Relaxed structures from a DFT study of O on As's site at the Ga core of the 90° Shockley partial in GaAs (F-43m)

They can include metastable forms and reference structures, such as a clean host or a free molecule. Learned potentials proposed many of the starting structures, and made any amorphous part.

The defect in the dipole's cell (As287Ga288O, charge +1), relaxed in r2SCAN:
576
Lattice="19.6274 -19.6999 0.0151 21.968 19.6999 -0.0305 0 0 16.0337" pbc="T T T"
As 20.442 -16.823 0.011
Ga 22.736 -15.995 0.011
As 15.682 -13.53 0.01
As 22.628 -13.538 0.008
Ga 18.005 -12.709 0.011
As 10.978 -10.255 0.022
As 17.97 -10.248 0.008
Ga 20.291 -9.435 0.006
As 20.325 -6.975 0.006
As 27.202 -6.989 -0.001
Ga 22.643 -6.154 0.002
Ga 29.506 -6.204 0.018
Ga 8.594 -6.124 0.017
As 8.501 -3.666 0.018
As 22.764 -3.693 0
As 29.562 -3.746 0.012
Ga 3.809 -2.869 0.015
Ga 18.197 -2.875 -0.001
As 18.54 -0.431 -0.004
Ga 1.11 0.418 0.021
As 35.447 2.829 0.003
As 21.109 2.867 -0.007
Ga 16.289 3.743 -0.007
Ga 23.449 3.709 -0.008
Ga 37.761 3.712 -0.012
As 30.597 6.104 0.03
As 16.654 6.169 0.006
As 23.571 6.161 -0.004
Ga 18.975 6.961 -0.003
Ga 25.904 6.974 0.001
Ga 32.936 6.956 0
As 12.134 9.433 -0.012
As 19.002 9.417 0.002
As 25.941 9.435 -0.002
Ga 14.431 10.221 0.025
Ga 21.305 10.251 -0.007
Ga 28.268 10.258 0.01
As 21.273 12.71 -0.01
As 28.244 12.723 -0.006
Ga 16.689 13.471 -0.01
Ga 23.578 13.538 -0.013
As 23.471 15.995 -0.022
Ga 18.85 16.803 -0.021
As 3.453 -0.417 0.079
Ga 7.925 0.399 0.067
Ga 30.58 3.619 0.085
As 14.404 12.656 0.068
Ga 31.871 -3.014 0.215
Ga 13.816 0.505 0.262
As 32.429 -0.624 0.724
Ga 11.571 0.686 1.337
As 34.723 -0.614 1.741
Ga 13.376 3.793 1.707
As 11.072 3.022 1.823
Ga 12.174 -6.07 1.945
As 12.237 -3.587 1.853
As 28.788 -0.478 1.948
Ga 24.322 0.424 1.931
As 17.574 2.874 1.936
Ga 8.703 7.017 1.941
As 16.988 -16.814 2.012
Ga 19.295 -15.983 2.017
As 19.174 -13.531 2.013
As 26.05 -13.505 1.988
Ga 14.473 -12.746 2.017
Ga 21.481 -12.714 2.011
As 14.466 -10.263 2.01
As 21.442 -10.259 2.008
As 28.308 -10.255 1.989
Ga 30.616 -9.505 2.006
Ga 9.813 -9.396 2.03
Ga 16.802 -9.435 2.015
Ga 23.743 -9.433 2.008
As 30.607 -7.08 2.011
As 16.84 -6.965 2.02
As 23.77 -6.981 2.006
As 9.823 -6.904 2.017
Ga 19.178 -6.155 2.012
Ga 26.074 -6.175 2.002
As 5.022 -3.673 2.027
As 19.306 -3.694 2.017
As 26.165 -3.719 1.998
Ga 35.105 -3.032 2.008
Ga 21.644 -2.86 2.001
Ga 28.47 -2.936 2.013
Ga 14.676 -2.846 1.972
As 15.217 -0.424 2.043
As 21.968 -0.411 1.984
Ga 17.497 0.413 2.012
Ga 39.275 0.434 1.972
As 4.252 2.872 2.002
As 24.615 2.872 1.983
Ga 34.156 3.575 2.009
Ga 19.925 3.701 1.955
Ga 26.994 3.668 1.996
Ga 6.505 3.757 1.964
As 20.105 6.149 1.999
As 27.08 6.137 1.999
As 34.1 6.074 1.995
As 13.311 6.215 1.953
Ga 29.43 6.941 2.04
Ga 15.584 7.027 2.012
Ga 22.421 6.983 1.998
As 15.584 9.449 2.027
As 22.462 9.441 1.999
As 29.457 9.428 2.014
Ga 17.877 10.251 2.007
Ga 24.779 10.268 2
As 17.834 12.695 2.005
As 24.757 12.729 1.995
Ga 20.118 13.528 1.995
Ga 27.076 13.566 2.001
As 20.006 15.981 1.983
Ga 22.286 16.818 1.981
As 21.962 19.275 1.986
Ga 32.89 -6.298 2.116
Ga 7.342 -2.798 2.063
Ga 4.651 0.422 2.067
As 31.704 2.773 2.138
As 32.853 -3.868 2.24
As 7.037 -0.343 2.204
Ga 31.031 0.398 2.454
As 11.773 -0.352 3.618
As 14.293 2.868 3.844
Ga 11.182 -2.752 3.9
As 38.078 -0.427 3.915
Ga 27.641 0.402 3.903
Ga 35.693 0.417 3.88
Ga 9.921 3.82 3.912
As 9.858 6.241 3.934
As 20.451 -16.822 4.02
Ga 22.743 -15.994 4.024
As 15.679 -13.542 4.017
As 22.625 -13.544 4.016
Ga 18.003 -12.717 4.017
Ga 24.915 -12.721 4.009
As 10.979 -10.264 4.027
As 17.973 -10.257 4.015
As 24.868 -10.276 4.009
Ga 27.161 -9.479 3.999
Ga 13.303 -9.393 4.006
Ga 20.293 -9.441 4.013
As 20.328 -6.983 4.012
As 27.159 -7.046 4.007
As 13.322 -6.903 3.984
Ga 29.468 -6.337 4.015
Ga 22.641 -6.155 4.008
Ga 15.677 -6.112 4.02
Ga 8.671 -6.006 4.027
As 29.459 -3.921 4.003
As 36.237 -3.766 4.031
As 22.759 -3.699 4.004
As 15.773 -3.641 4.032
As 8.697 -3.495 4.029
Ga 3.785 -2.878 4.02
Ga 25.074 -2.877 3.999
Ga 18.156 -2.844 4.011
As 3.448 -0.422 4.02
As 25.342 -0.423 3.973
Ga 1.13 0.423 3.996
Ga 14.072 0.399 4.025
Ga 20.857 0.426 4.013
As 28.136 2.827 4.024
As 21.086 2.878 3.967
As 35.418 2.86 3.998
As 7.633 2.995 3.966
Ga 16.575 3.684 4.002
Ga 23.439 3.703 3.977
Ga 37.76 3.701 3.98
As 16.678 6.142 4.005
As 23.58 6.162 3.996
Ga 32.937 6.943 4.009
Ga 12.16 6.975 3.98
Ga 18.975 6.967 4.007
Ga 25.915 6.985 3.999
As 12.145 9.412 3.993
As 19.01 9.417 4.006
As 25.963 9.455 3.999
Ga 14.439 10.202 4.042
Ga 21.307 10.253 4.005
Ga 28.295 10.298 4.009
As 21.271 12.708 3.999
As 28.303 12.784 3.999
Ga 16.689 13.484 4.019
Ga 23.572 13.533 3.997
As 23.456 15.987 3.987
Ga 18.852 16.821 3.981
As 18.507 -0.398 4.064
Ga 30.562 3.611 4.133
As 30.591 6.097 4.073
As 14.421 12.628 4.08
Ga 31.667 -3.042 4.244
Ga 8.075 0.597 4.289
As 31.15 -0.639 4.773
Ga 10.312 0.595 5.322
As 28.846 -0.625 5.764
As 34.775 -0.479 5.927
Ga 39.254 0.422 5.93
As 10.959 2.914 5.9
Ga 13.239 3.711 5.917
As 16.97 -16.822 6.019
Ga 19.285 -15.994 6.025
As 19.167 -13.538 6.025
As 26.059 -13.51 6.021
Ga 14.509 -12.702 6.02
Ga 21.477 -12.723 6.023
As 21.434 -10.266 6.021
As 28.317 -10.264 6
As 14.484 -10.234 6.007
Ga 30.623 -9.507 6.019
Ga 9.814 -9.395 6.03
Ga 16.815 -9.421 6.016
Ga 23.736 -9.445 6.013
As 30.61 -7.072 6.034
As 16.852 -6.958 6.012
As 23.755 -6.994 6.015
As 9.825 -6.902 6.029
Ga 26.061 -6.206 6.014
Ga 12.17 -6.05 6.003
Ga 19.186 -6.148 6.012
As 26.125 -3.758 6.013
As 5.001 -3.699 6.015
As 19.31 -3.69 6.005
As 12.223 -3.557 5.997
Ga 28.425 -3.031 5.989
Ga 21.646 -2.859 6.006
Ga 35.078 -2.943 6.018
Ga 7.306 -2.811 6.016
As 21.974 -0.411 6.01
Ga 24.294 0.44 5.993
As 4.267 2.879 6.007
As 17.683 2.867 6.009
As 24.586 2.886 5.995
Ga 19.999 3.693 5.999
Ga 26.952 3.698 5.994
Ga 34.232 3.691 6.039
Ga 6.54 3.751 6.005
As 13.271 6.154 5.982
As 20.117 6.15 6.007
As 27.066 6.159 6.011
As 34.153 6.153 6.012
Ga 8.719 7 5.964
Ga 15.563 6.964 6.014
Ga 22.429 6.979 6.003
Ga 29.413 6.972 6.047
As 15.577 9.404 6.037
As 22.467 9.436 6.006
As 29.452 9.449 6.022
Ga 17.87 10.226 6.011
Ga 24.782 10.258 6.004
As 17.84 12.67 6.01
As 24.751 12.717 5.999
Ga 20.118 13.532 6.002
Ga 27.066 13.546 5.998
As 20.007 15.99 5.989
Ga 22.29 16.828 5.991
As 21.981 19.288 5.968
Ga 32.899 -6.289 6.094
Ga 14.631 -2.774 6.055
As 6.755 -0.401 6.098
Ga 4.476 0.415 6.056
Ga 17.319 0.424 6.068
As 32.866 -3.856 6.173
As 14.926 -0.321 6.187
As 31.901 2.825 6.153
Ga 32.548 0.444 6.46
As 10.208 -0.39 7.632
Ga 10.812 -2.778 7.911
As 25.494 -0.416 7.937
Ga 27.888 0.419 7.897
Ga 35.93 0.392 7.882
Ga 9.893 3.769 7.928
As 20.458 -16.821 8.028
Ga 22.758 -15.996 8.029
As 15.682 -13.529 8.028
As 22.637 -13.54 8.025
Ga 18.005 -12.706 8.03
Ga 24.921 -12.685 8.016
As 10.977 -10.251 8.038
As 17.969 -10.243 8.027
As 24.888 -10.241 8.016
Ga 13.311 -9.413 8.013
Ga 20.29 -9.43 8.023
Ga 27.192 -9.446 8.008
As 20.321 -6.969 8.023
As 27.205 -6.997 8.017
As 13.351 -6.937 7.988
Ga 29.512 -6.219 8.034
Ga 8.593 -6.117 8.034
Ga 15.698 -6.131 8.018
Ga 22.639 -6.148 8.019
As 29.564 -3.757 8.029
As 36.228 -3.793 8.004
As 8.503 -3.66 8.034
As 15.823 -3.672 8.014
As 22.757 -3.686 8.017
Ga 3.814 -2.863 8.032
Ga 18.185 -2.864 8.016
Ga 25.078 -2.86 8.009
As 18.528 -0.42 8.013
As 38.227 -0.435 7.967
Ga 1.115 0.418 8.041
Ga 20.848 0.426 7.998
As 35.447 2.828 8.021
As 7.653 2.876 8
As 21.125 2.875 8.011
As 28.161 2.859 7.982
As 14.353 3.007 8.003
Ga 23.456 3.71 8.009
Ga 37.762 3.713 8.005
Ga 16.631 3.758 8.013
As 30.594 6.106 8.047
As 9.852 6.199 7.962
As 16.712 6.19 8.021
As 23.574 6.164 8.014
Ga 12.148 6.967 7.99
Ga 19.004 6.997 8.013
Ga 25.905 6.977 8.018
Ga 32.934 6.958 8.016
As 12.142 9.398 8.002
As 19.024 9.442 8.018
As 25.944 9.438 8.015
Ga 14.433 10.205 8.041
Ga 21.321 10.269 8.01
Ga 28.27 10.261 8.027
As 21.282 12.723 8.007
As 28.245 12.725 8.011
Ga 16.688 13.466 8.007
Ga 23.585 13.546 8.005
As 23.477 16.002 7.995
Ga 18.85 16.801 7.997
As 3.459 -0.411 8.1
Ga 7.92 0.395 8.077
Ga 30.571 3.621 8.101
As 14.405 12.644 8.084
Ga 31.871 -3.016 8.232
Ga 13.891 0.625 8.279
As 32.428 -0.626 8.741
Ga 11.654 0.597 9.318
As 34.722 -0.616 9.758
As 12.237 -3.567 9.868
As 10.988 2.918 9.92
As 16.992 -16.813 10.027
Ga 19.301 -15.983 10.03
As 19.177 -13.531 10.028
As 26.061 -13.509 10.009
Ga 14.472 -12.742 10.032
Ga 21.484 -12.714 10.025
As 14.465 -10.258 10.025
As 21.443 -10.259 10.022
As 28.316 -10.269 10.01
Ga 30.627 -9.53 10.025
Ga 9.813 -9.391 10.047
Ga 16.799 -9.425 10.033
Ga 23.745 -9.435 10.021
As 30.612 -7.099 10.028
As 16.835 -6.952 10.039
As 23.77 -6.981 10.019
As 9.826 -6.898 10.033
Ga 26.074 -6.175 10.015
Ga 12.175 -6.051 9.96
Ga 19.174 -6.146 10.03
As 5.029 -3.668 10.044
As 19.298 -3.684 10.036
As 26.164 -3.718 10.011
Ga 35.105 -3.035 10.024
Ga 21.637 -2.852 10.02
Ga 28.469 -2.937 10.025
Ga 14.674 -2.798 9.999
As 28.786 -0.478 9.961
As 21.961 -0.403 10.003
Ga 17.499 0.417 10.044
Ga 24.316 0.429 9.95
Ga 39.277 0.433 9.989
As 4.275 2.874 10.026
As 17.706 2.872 10.015
As 24.603 2.877 10.014
Ga 34.153 3.576 10.024
Ga 20.006 3.705 10.021
Ga 26.985 3.67 10.02
Ga 6.536 3.753 9.993
Ga 13.218 3.819 10.028
As 27.078 6.139 10.018
As 34.099 6.076 10.011
As 13.282 6.232 10.022
As 20.122 6.158 10.019
Ga 8.719 6.999 9.969
Ga 15.582 6.99 10.027
Ga 22.43 6.991 10.019
As 15.584 9.424 10.042
As 22.47 9.448 10.017
As 29.458 9.431 10.031
Ga 17.872 10.246 10.023
Ga 24.785 10.273 10.018
As 17.833 12.692 10.023
As 24.761 12.734 10.012
Ga 20.118 13.527 10.012
Ga 27.08 13.571 10.018
As 20.007 15.98 10
Ga 22.287 16.819 9.998
As 21.964 19.276 10.004
Ga 32.89 -6.302 10.13
Ga 7.349 -2.791 10.083
As 15.21 -0.385 10.077
Ga 4.665 0.424 10.089
Ga 29.429 6.943 10.058
As 7.053 -0.335 10.23
As 31.7 2.774 10.152
As 32.853 -3.872 10.255
Ga 31.029 0.398 10.468
As 11.763 -0.366 11.653
Ga 11.187 -2.755 11.929
As 38.077 -0.427 11.931
Ga 27.642 0.402 11.917
Ga 35.693 0.418 11.895
As 20.452 -16.822 12.034
Ga 22.745 -15.994 12.038
As 15.679 -13.541 12.03
As 22.626 -13.544 12.031
Ga 18.003 -12.717 12.03
Ga 24.916 -12.722 12.024
As 10.979 -10.262 12.043
As 17.973 -10.257 12.028
As 24.868 -10.276 12.023
Ga 27.162 -9.478 12.011
Ga 13.303 -9.388 12.022
Ga 20.293 -9.441 12.026
As 20.328 -6.983 12.025
As 27.159 -7.045 12.019
As 13.321 -6.897 11.999
Ga 29.468 -6.337 12.024
Ga 22.641 -6.155 12.021
Ga 15.674 -6.098 12.044
Ga 8.671 -6.007 12.044
As 29.46 -3.921 12.014
As 36.237 -3.766 12.048
As 22.759 -3.699 12.017
As 8.7 -3.499 12.049
Ga 3.788 -2.877 12.036
Ga 25.074 -2.876 12.013
Ga 18.155 -2.842 12.04
As 3.456 -0.421 12.039
As 25.342 -0.423 11.987
Ga 1.136 0.423 12.014
Ga 20.864 0.427 12.043
As 28.137 2.827 12.041
As 35.418 2.86 12.011
As 7.639 3.009 12.031
Ga 16.569 3.684 12.006
Ga 23.44 3.704 12.028
Ga 37.76 3.701 11.993
Ga 9.945 3.789 11.978
As 16.676 6.141 12.032
As 9.863 6.219 11.973
As 23.581 6.164 12.02
Ga 32.938 6.944 12.025
Ga 12.152 6.981 12.034
Ga 18.972 6.968 12.019
Ga 25.916 6.986 12.02
As 12.142 9.416 12.039
As 19.009 9.418 12.022
As 25.963 9.456 12.018
Ga 14.439 10.201 12.05
Ga 21.307 10.253 12.02
Ga 28.296 10.299 12.027
As 21.272 12.708 12.017
As 28.304 12.783 12.016
Ga 16.689 13.484 12.035
Ga 23.573 13.534 12.013
As 23.458 15.988 12.004
Ga 18.852 16.82 11.997
As 15.767 -3.621 12.057
As 18.517 -0.397 12.093
Ga 14.052 0.41 12.062
As 14.281 2.881 12.088
As 21.087 2.881 12.052
Ga 30.562 3.612 12.149
As 30.591 6.098 12.089
As 14.422 12.627 12.094
Ga 31.667 -3.042 12.258
Ga 8.09 0.615 12.324
As 31.15 -0.638 12.786
Ga 10.335 0.604 13.36
As 28.847 -0.625 13.777
As 34.776 -0.477 13.943
Ga 39.253 0.422 13.945
As 16.966 -16.822 14.032
Ga 19.281 -15.995 14.037
As 19.165 -13.539 14.038
As 26.051 -13.502 14.044
Ga 14.51 -12.703 14.035
Ga 21.474 -12.723 14.036
As 21.433 -10.267 14.034
As 28.31 -10.254 14.016
As 14.485 -10.235 14.022
Ga 30.611 -9.481 14.041
Ga 9.815 -9.398 14.047
Ga 16.817 -9.426 14.03
Ga 23.735 -9.444 14.026
As 16.854 -6.964 14.024
As 23.756 -6.994 14.028
As 9.825 -6.906 14.045
Ga 19.189 -6.155 14.029
Ga 26.06 -6.205 14.026
Ga 12.172 -6.061 14.025
As 26.126 -3.758 14.026
As 5 -3.702 14.033
As 19.317 -3.698 14.023
As 12.22 -3.569 14.025
Ga 28.425 -3.031 14.001
Ga 21.654 -2.866 14.024
Ga 35.079 -2.941 14.034
Ga 7.308 -2.819 14.031
As 21.986 -0.419 14.031
Ga 24.303 0.436 14.013
As 4.25 2.877 14.031
As 11.052 2.905 13.994
As 24.6 2.882 14.026
Ga 26.962 3.697 14.018
Ga 6.512 3.759 14.036
As 20.102 6.147 14.026
As 27.069 6.157 14.03
As 34.154 6.153 14.027
Ga 8.711 7.011 13.979
Ga 15.559 6.994 14.032
Ga 22.421 6.974 14.023
As 22.46 9.431 14.023
As 29.452 9.448 14.039
Ga 17.872 10.229 14.027
Ga 24.777 10.255 14.022
As 17.841 12.673 14.027
As 24.748 12.714 14.016
Ga 20.118 13.533 14.019
Ga 27.065 13.544 14.014
As 20.007 15.99 14.006
Ga 22.29 16.827 14.007
As 21.98 19.287 13.982
As 30.605 -7.053 14.052
Ga 32.898 -6.285 14.107
Ga 14.624 -2.787 14.097
As 6.77 -0.405 14.12
Ga 4.484 0.414 14.078
Ga 17.341 0.431 14.094
As 17.554 2.883 14.085
Ga 19.922 3.697 14.065
Ga 34.234 3.691 14.054
As 13.284 6.151 14.053
Ga 29.415 6.971 14.066
As 15.576 9.424 14.052
As 32.866 -3.853 14.188
As 14.947 -0.301 14.214
As 31.904 2.825 14.168
Ga 13.372 3.705 14.246
Ga 32.548 0.444 14.475
As 10.229 -0.398 15.665
Ga 10.814 -2.796 15.942
Ga 27.896 0.416 15.914
Ga 35.931 0.393 15.898
Ga 9.862 3.794 15.915
Ga 24.908 -12.677 16.033
As 24.88 -10.235 16.033
Ga 13.313 -9.423 16.031
Ga 27.183 -9.436 16.022
As 13.352 -6.95 16.007
Ga 15.701 -6.153 16.032
As 36.228 -3.789 16.021
As 15.837 -3.694 16.028
Ga 25.084 -2.865 16.026
As 25.503 -0.423 15.955
As 38.228 -0.433 15.982
Ga 20.857 0.416 16.015
As 7.639 2.878 16.019
As 28.174 2.855 15.999
O 14.345 3.358 16.012
As 9.847 6.223 15.975
Ga 12.141 7.013 16.012
